Crystal record: Na2ThCl6 (P-31m)

Na2ThCl6 was built from Li2ThBr6 (P-31m; itself a constructed crystal) by replacing Li by Na, then replacing Br by Cl.

How was it computed?
Structure relaxed by r2SCAN+D3(BJ) in our DFT code. Relaxed separately: the hybrid HSE06+D3(BJ) (our DFT code) and rVV10 (our DFT code).

Computing times, on virtual CPUs of a shared AMD EPYC server
Method | k-points | One run
r2SCAN+D3(BJ) (our DFT code) | 4×4×4 | 22 s on 1 CPU
rVV10 (our DFT code) | 4×4×4 | 15 s on 1 CPU
r2SCAN+D3(BJ)-ATM (our DFT code) | 4×4×4 | 14 s on 1 CPU
DD-RSH-CAM (VASP) | 2×2×2 | not given
HSE06+D3(BJ) (our DFT code) | 3×3×3 | 40 s on 1 CPU
One run is the wall time to compute the 9-atom cell from scratch, at fixed geometry with those k-points, plus any analysis of its bands, orbitals and charges, which differs between methods. One run of DD-RSH-CAM (VASP) leaves out the run for its permittivity. Semilocal runs correct the energies, forces and stresses of HSE06+D3(BJ) (our DFT code) for a coarse k-mesh, and a single run's time leaves them out.

Spin-orbit coupling is left out of the properties listed below, though the crystal holds Th. HSE06+D3(BJ) (our DFT code): In tests on layered crystals, this functional made a layer's own lattice about 1% too small, and put the layers about 3% too close. The HSE06+D3(BJ) k-mesh is coarse, which can put its gap about 0.05 eV off.

Where are the atoms?
data_Na2ThCl6
_symmetry_space_group_name_H-M 'P-31m'
_symmetry_Int_Tables_number 162
_cell_length_a 7.069
_cell_length_b 7.069
_cell_length_c 5.898
_cell_angle_alpha 90
_cell_angle_beta 90
_cell_angle_gamma 120
loop_
_atom_site_label
_atom_site_fract_x
_atom_site_fract_y
_atom_site_fract_z
Na1 0.3333 0.6667 0
Cl1 0 0.322 0.2451
Th1 0 0 0

What is known of its stability?
At 0 K, r2SCAN+D3(BJ) finds no imaginary vibration at the zone centre.

What does the calculation predict?
Property | Method and value
Band gap (eV) | r2SCAN+D3(BJ) gives 5.18, HSE06+D3(BJ) gives 6.40, rVV10 gives 4.46
Formation energy (eV/atom) | r2SCAN+D3(BJ) gives −2.357, rVV10 gives −2.214
Volume per atom (Å³) | r2SCAN+D3(BJ) gives 28.36, HSE06+D3(BJ) gives 27.39, rVV10 gives 28.20
Bulk modulus (GPa) | HSE06+D3(BJ) gives 15, rVV10 gives 14
Harmonic-mean electron mass (m_e) | HSE06+D3(BJ) gives 1.474

In r2SCAN+D3(BJ) the gap is indirect; the valence edge is mainly Cl p; the conduction edge is mainly Th f. The hybrid DD-RSH-CAM in the program VASP disagrees on the band gap, giving 8.48 eV.